Relaxed point defects in HfSnO4 (P2/c)

Each is one defect in a periodic cell, named by the atoms that it adds and removes. Nearby atoms may have rearranged, and its site needn't be the most stable one. Unless it was free, the lattice is the bulk crystal's, which may come from another functional.

One O vacancy (Hf16O63Sn16), relaxed in r2SCAN:
95
Lattice="9.6579 -5.7395 0.1361 -19.3158 0 -0.2722 -9.7137 11.4791 -10.6053" pbc="T T T"
O -20.68 7.99 -10.379
O -25.293 10.843 -10.397
O -15.85 7.973 -10.304
O -20.451 10.841 -10.335
O -11.047 7.982 -10.235
O -15.641 10.836 -10.236
O -10.814 10.841 -10.178
O -6.21 7.969 -10.149
Sn -26.596 9.557 -9.535
Sn -21.771 9.555 -9.465
Hf -19.351 6.747 -9.441
Sn -12.152 9.557 -9.353
Hf -14.562 6.726 -9.329
Hf -9.706 6.728 -9.301
Sn -16.931 9.522 -9.337
Hf -4.883 6.712 -9.208
O -22.846 7.962 -8.572
O -18.252 5.111 -8.526
O -13.414 5.099 -8.47
O -18.068 7.989 -8.529
O -8.602 5.123 -8.411
O -13.213 7.986 -8.427
O -3.779 5.098 -8.322
O -8.401 8.007 -8.348
O -15.824 3.459 -7.692
O -20.382 6.358 -7.654
O -11.01 3.476 -7.608
O -15.591 6.322 -7.635
O -10.799 6.364 -7.582
O -6.207 3.423 -7.507
O -1.366 3.449 -7.511
O -5.971 6.338 -7.487
Hf -19.41 4.644 -6.891
Hf -14.52 4.741 -6.753
Sn -12.1 1.9 -6.708
Hf -9.676 4.738 -6.681
Sn -2.462 1.88 -6.573
Hf -4.917 4.665 -6.617
Sn -7.504 1.634 -6.499
Sn 2.388 1.914 -6.51
O -13.399 0.603 -5.863
O -17.993 3.564 -5.903
O -13.189 3.472 -5.806
O -3.75 0.601 -5.704
O 1.058 0.658 -5.652
O -3.503 3.49 -5.686
O -8.387 3.552 -5.713
O -15.832 2.258 -5.066
O -20.351 5.148 -5.119
O -10.976 2.241 -4.998
O -15.623 5.132 -5.023
O -10.792 5.135 -4.955
O -6.136 2.289 -4.895
O -1.306 2.282 -4.888
O -5.942 5.127 -4.881
Hf -14.49 0.99 -4.163
Sn -21.722 3.836 -4.247
Sn -16.914 3.827 -4.16
Sn -12.095 3.839 -4.096
Hf -4.857 1.019 -4
Sn -7.256 3.826 -4.039
Hf -9.754 1.011 -3.945
Hf -0.019 0.985 -3.919
O -18.014 2.262 -3.262
O -13.375 -0.621 -3.249
O -8.58 -0.598 -3.196
O -13.172 2.245 -3.208
O -3.748 -0.626 -3.091
O -8.353 2.241 -3.132
O -3.502 2.255 -3.074
O 1.083 -0.62 -3.024
O -10.97 -2.24 -2.389
O -15.577 0.63 -2.417
O -1.319 -2.273 -2.25
O -6.162 -2.244 -2.311
O -10.79 0.625 -2.321
O -5.939 0.633 -2.266
O 3.49 -2.233 -2.157
O -1.113 0.622 -2.192
Hf -14.481 -0.98 -1.518
Sn -7.233 -3.834 -1.412
Hf -9.624 -1.034 -1.418
Hf -4.855 -0.973 -1.376
Sn -2.461 -3.814 -1.33
Sn 2.414 -3.815 -1.273
Hf -0.01 -0.998 -1.304
Sn 7.229 -3.823 -1.211
O -8.556 -5.122 -0.554
O -13.161 -2.248 -0.584
O -3.735 -5.121 -0.474
O -8.314 -2.257 -0.503
O -3.529 -2.243 -0.456
O 1.086 -5.112 -0.439
O 1.31 -2.256 -0.365
O 5.919 -5.112 -0.34
